Relaxed structures: Im-3m Li(100) on P42/nmc Nb4O5(100)

8 cells of Li(100) on 3 of Nb4O5(100), with [01-1] along [001]; the film is strained by +1.4% and −2.3% in the plane and +1.2% along its normal. The learned potential PET-MAD placed the film on the substrate, for up to three pairs of terminations. DFT then relaxed up to 6 Å on each side of the interface, with the rest of the substrate held and the rest of the film rigid, and the same atoms of each slab alone.

The interface (Li56Nb48O60), relaxed in r2SCAN+rVV10:
164
Lattice="4.8001 0 0 0 19.9343 0 0 0 38.4" pbc="T T F"
O 2.177 1.612 7.412
O 2.191 5.024 7.425
O 2.177 8.257 7.412
O 2.191 11.669 7.425
O 2.177 14.901 7.412
O 2.191 18.314 7.425
Nb 3.131 0.002 7.707
Nb 3.131 6.647 7.707
Nb 3.131 13.291 7.707
Nb 1.038 1.439 9.006
O 0.215 3.322 9.005
Nb 1.039 5.188 9.008
Nb 1.038 8.084 9.006
O 0.215 9.966 9.005
Nb 1.039 11.833 9.008
Nb 1.038 14.729 9.006
O 0.215 16.611 9.005
Nb 1.039 18.477 9.008
Nb 3.4 0.005 10.366
O 2.393 1.901 10.424
O 2.397 4.748 10.425
Nb 3.4 6.65 10.366
O 2.393 8.546 10.424
O 2.397 11.393 10.425
Nb 3.4 13.295 10.366
O 2.393 15.19 10.424
O 2.397 18.038 10.425
O 4.785 1.419 10.951
Nb 3.862 3.323 10.964
O 4.784 5.228 10.95
O 4.785 8.064 10.951
Nb 3.862 9.968 10.964
O 4.784 11.872 10.95
O 4.785 14.709 10.951
Nb 3.862 16.612 10.964
O 4.784 18.517 10.95
O 2.395 -0.001 12.333
Nb 1.419 1.958 12.337
Nb 1.419 4.686 12.336
O 2.395 6.644 12.333
Nb 1.419 8.603 12.337
Nb 1.419 11.33 12.336
O 2.395 13.289 12.333
Nb 1.419 15.248 12.337
Nb 1.419 17.975 12.336
O 0 1.418 13.746
Nb 3.816 3.322 13.687
O 0 5.227 13.746
O 0 8.062 13.746
Nb 3.816 9.967 13.687
O 0 11.872 13.746
O 0 14.707 13.746
Nb 3.816 16.612 13.687
O 0 18.517 13.746
O 2.4 1.905 14.233
O 2.4 4.74 14.233
O 2.4 8.55 14.233
O 2.4 11.385 14.233
O 2.4 15.194 14.233
O 2.4 18.029 14.233
Nb 3.385 0 14.293
Nb 3.385 6.645 14.293
Nb 3.385 13.29 14.293
Nb 0.983 1.358 15.646
Nb 0.987 14.655 15.647
O 0.008 3.323 15.665
Nb 0.977 5.287 15.653
Nb 0.987 8.01 15.654
O 0.011 9.969 15.673
Nb 0.99 11.924 15.671
O 0.002 16.626 15.671
Nb 0.978 18.583 15.665
Nb 3.359 6.643 16.933
Nb 3.369 19.931 16.883
O 2.428 4.733 17.023
Nb 3.371 13.295 16.976
O 2.428 15.204 17.041
O 2.432 1.848 17.077
O 2.433 8.541 17.055
O 2.439 11.388 17.08
O 2.414 18.093 17.119
O 0.011 14.708 17.533
O 0.004 1.403 17.606
Nb 3.847 3.342 17.642
O 0.012 5.289 17.585
O 0.015 8.01 17.572
O 0.012 11.906 17.596
O 0.002 18.59 17.598
Nb 3.868 9.954 17.681
Nb 3.845 16.635 17.658
Nb 1.543 4.576 18.94
Nb 1.416 15.276 18.93
Nb 1.43 1.919 18.951
O 2.35 6.626 19.009
Nb 1.467 8.606 18.963
Nb 1.46 11.25 18.968
O 2.294 13.313 19.05
Nb 1.429 17.931 19.032
Li 4.155 0.143 19.384
Li 4.196 6.562 19.419
O 2.334 0.195 19.703
Li 3.956 13.176 19.861
Nb 3.975 3.457 20.232
Nb 3.994 16.558 20.231
Nb 4.027 9.855 20.292
O 0.195 14.691 20.433
O 4.771 1.586 20.507
O 0.253 5.149 20.522
O 0.215 7.947 20.537
O 0.074 18.512 20.47
O 0.256 11.732 20.611
Li 1.623 6.521 20.725
Li 1.47 13.241 20.775
Li 1.076 0.237 21.103
Li 3.255 19.11 21.122
Li 1.572 10.922 21.708
Li 4.148 6.522 21.761
Li 1.42 4.176 21.862
Li 1.204 8.529 22.037
Li 0.913 17.936 22.057
Li 4.046 11.98 22.194
Li 0.781 15.067 22.169
Li 3.975 1.629 22.264
Li 3.207 16.661 22.916
Li 3.584 9.318 23.711
Li 3.658 4.176 23.862
Li 1.426 1.669 24.066
Li 1.488 6.548 24.135
Li 3.412 14.104 24.097
Li 3.571 19.21 24.156
Li 1.333 11.741 24.287
Li 1.042 16.648 24.522
Li 3.636 1.705 25.933
Li 1.236 4.197 25.933
Li 3.636 6.689 25.933
Li 1.236 9.18 25.933
Li 3.636 11.672 25.933
Li 1.236 14.164 25.933
Li 3.636 16.656 25.933
Li 1.236 19.148 25.933
Li 1.233 1.708 27.636
Li 3.633 4.2 27.636
Li 1.233 6.692 27.636
Li 3.633 9.184 27.636
Li 1.233 11.675 27.636
Li 3.633 14.167 27.636
Li 1.233 16.659 27.636
Li 3.633 19.151 27.636
Li 3.632 1.713 29.335
Li 1.232 4.205 29.335
Li 3.632 6.697 29.335
Li 1.232 9.189 29.335
Li 3.632 11.681 29.335
Li 1.232 14.172 29.335
Li 3.632 16.664 29.335
Li 1.232 19.156 29.335
Li 1.229 1.716 31.203
Li 3.629 4.208 31.203
Li 1.229 6.7 31.203
Li 3.629 9.192 31.203
Li 1.229 11.683 31.203
Li 3.629 14.175 31.203
Li 1.229 16.667 31.203
Li 3.629 19.159 31.203

The strained slab of Im-3m Li(100) alone (Li56), relaxed in r2SCAN+rVV10:
56
Lattice="4.8001 0 0 0 19.9343 0 0 0 24" pbc="T T F"
Li 1.256 1.795 6.664
Li 3.656 4.287 6.664
Li 1.256 6.779 6.664
Li 3.656 9.271 6.664
Li 1.256 11.763 6.664
Li 3.656 14.254 6.664
Li 1.256 16.746 6.664
Li 3.656 19.238 6.664
Li 3.658 1.793 8.51
Li 1.258 4.285 8.51
Li 3.658 6.777 8.51
Li 1.258 9.268 8.51
Li 3.658 11.76 8.51
Li 1.258 14.252 8.51
Li 3.658 16.744 8.51
Li 1.258 19.236 8.51
Li 1.26 1.79 10.248
Li 3.66 4.282 10.248
Li 1.26 6.774 10.248
Li 3.66 9.265 10.248
Li 1.26 11.757 10.248
Li 3.66 14.249 10.248
Li 1.26 16.741 10.248
Li 3.66 19.232 10.248
Li 3.661 1.787 12.001
Li 1.261 4.279 12.001
Li 3.661 6.771 12.001
Li 1.261 9.262 12.001
Li 3.661 11.754 12.001
Li 1.261 14.246 12.001
Li 3.661 16.738 12.001
Li 1.261 19.23 12.001
Li 1.258 1.79 13.704
Li 3.658 4.282 13.704
Li 1.258 6.774 13.704
Li 3.658 9.265 13.704
Li 1.258 11.757 13.704
Li 3.658 14.249 13.704
Li 1.258 16.741 13.704
Li 3.658 19.233 13.704
Li 3.657 1.795 15.403
Li 1.257 4.287 15.403
Li 3.657 6.779 15.403
Li 1.257 9.271 15.403
Li 3.657 11.762 15.403
Li 1.257 14.254 15.403
Li 3.657 16.746 15.403
Li 1.257 19.238 15.403
Li 1.254 1.798 17.271
Li 3.654 4.29 17.271
Li 1.254 6.782 17.271
Li 3.654 9.274 17.271
Li 1.254 11.765 17.271
Li 3.654 14.257 17.271
Li 1.254 16.749 17.271
Li 3.654 19.241 17.271

The interface (Li56Nb48O60), relaxed in r2SCAN+rVV10:
164
Lattice="4.8001 0 0 0 19.9343 0 0 0 38.4" pbc="T T F"
O 4.723 1.556 7.591
O 4.726 5.09 7.586
O 4.723 8.201 7.591
O 4.726 11.735 7.586
O 4.723 14.845 7.591
O 4.726 18.379 7.586
Nb 3.835 3.324 7.917
Nb 3.835 9.969 7.917
Nb 3.835 16.613 7.917
O 2.402 1.931 8.059
O 2.403 4.71 8.064
O 2.402 8.576 8.059
O 2.403 11.355 8.064
O 2.402 15.22 8.059
O 2.403 18 8.064
Nb 3.421 0 8.189
Nb 3.421 6.645 8.189
Nb 3.421 13.29 8.189
Nb 1.032 1.339 9.408
Nb 1.031 5.304 9.408
Nb 1.032 7.984 9.408
Nb 1.031 11.949 9.408
Nb 1.032 14.629 9.408
Nb 1.031 18.594 9.408
O 0.034 3.32 9.534
O 0.034 9.965 9.534
O 0.034 16.61 9.534
Nb 3.414 0.003 10.802
Nb 3.414 6.647 10.802
Nb 3.414 13.292 10.802
O 2.407 1.884 10.885
O 2.407 4.763 10.886
O 2.407 8.529 10.885
O 2.407 11.408 10.886
O 2.407 15.174 10.885
O 2.407 18.053 10.886
O 0.012 1.435 11.345
O 0.011 5.211 11.344
O 0.012 8.079 11.345
O 0.011 11.856 11.344
O 0.012 14.724 11.345
O 0.011 18.501 11.344
Nb 3.792 3.323 11.481
Nb 3.792 9.968 11.481
Nb 3.792 16.612 11.481
O 2.4 0 12.779
Nb 1.415 1.964 12.779
Nb 1.415 4.681 12.779
O 2.4 6.645 12.779
Nb 1.415 8.609 12.779
Nb 1.415 11.325 12.779
O 2.4 13.29 12.779
Nb 1.415 15.254 12.779
Nb 1.415 17.97 12.779
Nb 3.816 3.322 14.137
Nb 3.816 9.967 14.137
Nb 3.816 16.612 14.137
O 0 1.418 14.197
O 0 5.227 14.197
O 0 8.062 14.197
O 0 11.872 14.197
O 0 14.707 14.197
O 0 18.517 14.197
O 2.393 1.89 14.68
O 2.398 4.758 14.681
Nb 3.388 6.658 14.734
O 2.394 8.554 14.683
O 2.407 11.385 14.675
Nb 3.383 13.289 14.737
O 2.408 15.193 14.674
O 2.39 18.037 14.69
Nb 3.389 19.931 14.726
Nb 1.011 1.346 16.123
O 4.772 3.301 16.149
Nb 0.998 5.316 16.096
Nb 0.984 8.012 16.107
O 4.754 9.968 16.142
Nb 0.993 11.931 16.071
Nb 0.995 14.627 16.068
Nb 1 18.572 16.139
O 4.771 16.636 16.152
Nb 3.389 6.705 17.342
Nb 3.408 0.013 17.444
O 2.494 1.941 17.427
O 2.509 4.794 17.401
O 2.461 11.4 17.448
Nb 3.401 13.281 17.382
O 2.477 15.167 17.436
O 2.432 8.57 17.496
O 2.455 18.031 17.503
O 0.06 14.674 17.936
O 0.052 11.861 17.957
Nb 3.951 3.329 18.053
O 4.774 5.274 18.105
O 0.034 8.064 18.056
Nb 3.877 9.982 18.112
Nb 3.899 16.569 18.098
O 0.004 18.52 18.146
O 0.074 1.424 18.153
Nb 1.622 4.885 19.229
Nb 1.509 11.341 19.333
Nb 1.504 15.251 19.292
Nb 1.651 2.24 19.356
Nb 1.481 8.797 19.389
Nb 1.498 17.69 19.379
O 2.635 0.153 19.53
Li 3.912 18.811 19.948
Li 4.069 1.241 20.005
Li 4.082 6.963 20.058
O 2.911 5.594 20.444
Li 3.288 13.219 20.703
Li 3.872 10.039 20.902
Li 3.631 4.032 21.018
O 1.769 12.232 21.039
Li 4.127 16.17 20.959
Li 1.837 19.911 21.191
Li 2.335 6.459 21.917
Li 0.928 13.524 22.011
Li 1.016 3.216 22.068
Li 1.811 10.869 22.219
Li 2.005 16.543 22.227
Li 0.328 8.369 22.493
Li 3.291 1.586 22.649
Li 4.761 18.596 22.574
Li 0.219 5.89 24.033
Li 2.842 13.691 24.048
Li 2.679 8.666 24.087
Li 0.1 15.918 24.115
Li 0.624 1.163 24.154
Li 2.572 18.647 24.225
Li 2.755 3.84 24.28
Li 0.024 11.131 24.278
Li 2.676 1.149 25.952
Li 0.276 3.641 25.952
Li 2.676 6.133 25.952
Li 0.276 8.625 25.952
Li 2.676 11.117 25.952
Li 0.276 13.608 25.952
Li 2.676 16.1 25.952
Li 0.276 18.592 25.952
Li 0.273 1.153 27.655
Li 2.673 3.644 27.655
Li 0.273 6.136 27.655
Li 2.673 8.628 27.655
Li 0.273 11.12 27.655
Li 2.673 13.612 27.655
Li 0.273 16.103 27.655
Li 2.673 18.595 27.655
Li 2.672 1.158 29.354
Li 0.272 3.65 29.354
Li 2.672 6.141 29.354
Li 0.272 8.633 29.354
Li 2.672 11.125 29.354
Li 0.272 13.617 29.354
Li 2.672 16.109 29.354
Li 0.272 18.6 29.354
Li 0.269 1.161 31.222
Li 2.669 3.652 31.222
Li 0.269 6.144 31.222
Li 2.669 8.636 31.222
Li 0.269 11.128 31.222
Li 2.669 13.62 31.222
Li 0.269 16.111 31.222
Li 2.669 18.603 31.222

The interface (Li56Nb48O60), relaxed in r2SCAN+rVV10:
164
Lattice="4.8001 0 0 0 19.9343 0 0 0 38.4" pbc="T T F"
O 1.48 6.623 7.137
O 1.48 13.267 7.137
O 1.48 19.912 7.137
Nb 1.55 1.698 8.098
Nb 1.548 4.892 8.093
Nb 1.55 8.342 8.098
Nb 1.548 11.537 8.093
Nb 1.55 14.987 8.098
Nb 1.548 18.182 8.093
Nb 3.911 3.324 9.185
Nb 3.911 9.969 9.185
Nb 3.911 16.613 9.185
O 0.017 1.414 9.335
O 0.021 5.229 9.336
O 0.017 8.059 9.335
O 0.021 11.874 9.336
O 0.017 14.704 9.335
O 0.021 18.519 9.336
O 2.476 1.943 9.915
O 2.473 4.702 9.911
O 2.476 8.588 9.915
O 2.473 11.347 9.911
O 2.476 15.232 9.915
O 2.473 17.992 9.911
Nb 3.358 0 9.977
Nb 3.358 6.645 9.977
Nb 3.358 13.289 9.977
O 4.688 3.321 11.162
O 4.688 9.966 11.162
O 4.688 16.611 11.162
Nb 0.989 1.362 11.274
Nb 0.989 5.282 11.276
Nb 0.989 8.006 11.274
Nb 0.989 11.927 11.276
Nb 0.989 14.651 11.274
Nb 0.989 18.572 11.276
Nb 3.377 0.002 12.612
Nb 3.377 6.647 12.612
Nb 3.377 13.292 12.612
O 2.398 1.902 12.677
O 2.4 4.745 12.679
O 2.398 8.547 12.677
O 2.4 11.39 12.679
O 2.398 15.191 12.677
O 2.4 18.034 12.679
O 0 1.418 13.152
Nb 3.816 3.322 13.211
O 0 5.227 13.152
O 0 8.062 13.152
Nb 3.816 9.967 13.211
O 0 11.872 13.152
O 0 14.707 13.152
Nb 3.816 16.612 13.211
O 0 18.517 13.152
O 2.4 0 14.569
Nb 1.415 1.964 14.569
Nb 1.415 4.681 14.569
O 2.4 6.645 14.569
Nb 1.415 8.609 14.569
Nb 1.415 11.325 14.569
O 2.4 13.29 14.569
Nb 1.415 15.254 14.569
Nb 1.415 17.97 14.569
Nb 3.803 3.322 15.873
Nb 3.8 9.965 15.874
Nb 3.803 16.61 15.877
O 4.798 1.432 15.992
O 0.002 5.212 15.994
O 0.001 8.069 15.99
O 4.798 11.861 15.991
O 0.007 14.72 16.007
O 4.797 18.507 15.989
Nb 3.386 0.005 16.539
O 2.399 1.9 16.472
O 2.405 4.752 16.457
Nb 3.394 6.644 16.535
O 2.402 8.533 16.468
O 2.402 11.401 16.465
Nb 3.395 13.294 16.545
O 2.405 15.183 16.48
O 2.402 18.041 16.463
Nb 0.999 1.324 17.897
O 0.074 3.317 17.949
Nb 1.011 5.309 17.893
Nb 1.005 7.955 17.898
O 0.135 9.954 17.917
Nb 1.001 11.953 17.895
Nb 1.017 14.598 17.924
O 0.156 16.606 17.938
Nb 0.996 18.623 17.884
Nb 3.403 6.632 19.139
Nb 3.349 19.925 19.128
O 2.456 4.671 19.193
O 2.413 8.568 19.245
O 2.416 11.334 19.222
Nb 3.4 13.271 19.154
O 2.417 17.993 19.236
O 2.415 1.922 19.27
O 2.419 15.207 19.325
Nb 3.798 9.948 19.485
Nb 3.819 16.614 19.484
Nb 3.828 3.271 19.57
O 4.764 5.182 19.823
O 4.753 14.714 19.845
O 4.771 18.521 19.826
O 4.768 1.397 19.891
O 4.747 8.097 19.867
O 4.745 11.794 19.865
Li 1.543 5.037 20.719
Li 1.535 8.193 20.805
Li 1.545 11.74 20.773
Li 1.463 17.938 20.812
Li 1.506 1.908 20.895
Li 1.455 15.027 20.919
Li 4.787 19.876 21.243
Li 4.008 14.588 21.622
Li 4.201 5.29 21.664
Li 4.164 8.161 21.759
Li 4.22 11.635 21.816
Li 4.221 17.269 22.519
Li 4.274 2.373 22.689
Li 2.037 4.059 23.047
Li 2.157 9.98 22.972
Li 2.279 19.626 23.021
Li 1.996 12.814 23.706
Li 2.018 6.984 23.842
Li 1.917 16.636 23.943
Li 4.565 9.572 24.384
Li 4.466 14.539 24.402
Li 4.634 19.586 24.438
Li 4.492 4.744 24.546
Li 2.008 1.967 24.623
Li 4.495 2.097 26.178
Li 2.095 4.589 26.178
Li 4.495 7.081 26.178
Li 2.095 9.572 26.178
Li 4.495 12.064 26.178
Li 2.095 14.556 26.178
Li 4.495 17.048 26.178
Li 2.095 19.54 26.178
Li 2.092 2.1 27.881
Li 4.492 4.592 27.881
Li 2.092 7.084 27.881
Li 4.492 9.575 27.881
Li 2.092 12.067 27.881
Li 4.492 14.559 27.881
Li 2.092 17.051 27.881
Li 4.492 19.543 27.881
Li 4.491 2.105 29.58
Li 2.091 4.597 29.58
Li 4.491 7.089 29.58
Li 2.091 9.581 29.58
Li 4.491 12.072 29.58
Li 2.091 14.564 29.58
Li 4.491 17.056 29.58
Li 2.091 19.548 29.58
Li 2.088 2.108 31.448
Li 4.488 4.6 31.448
Li 2.088 7.092 31.448
Li 4.488 9.584 31.448
Li 2.088 12.075 31.448
Li 4.488 14.567 31.448
Li 2.088 17.059 31.448
Li 4.488 19.551 31.448
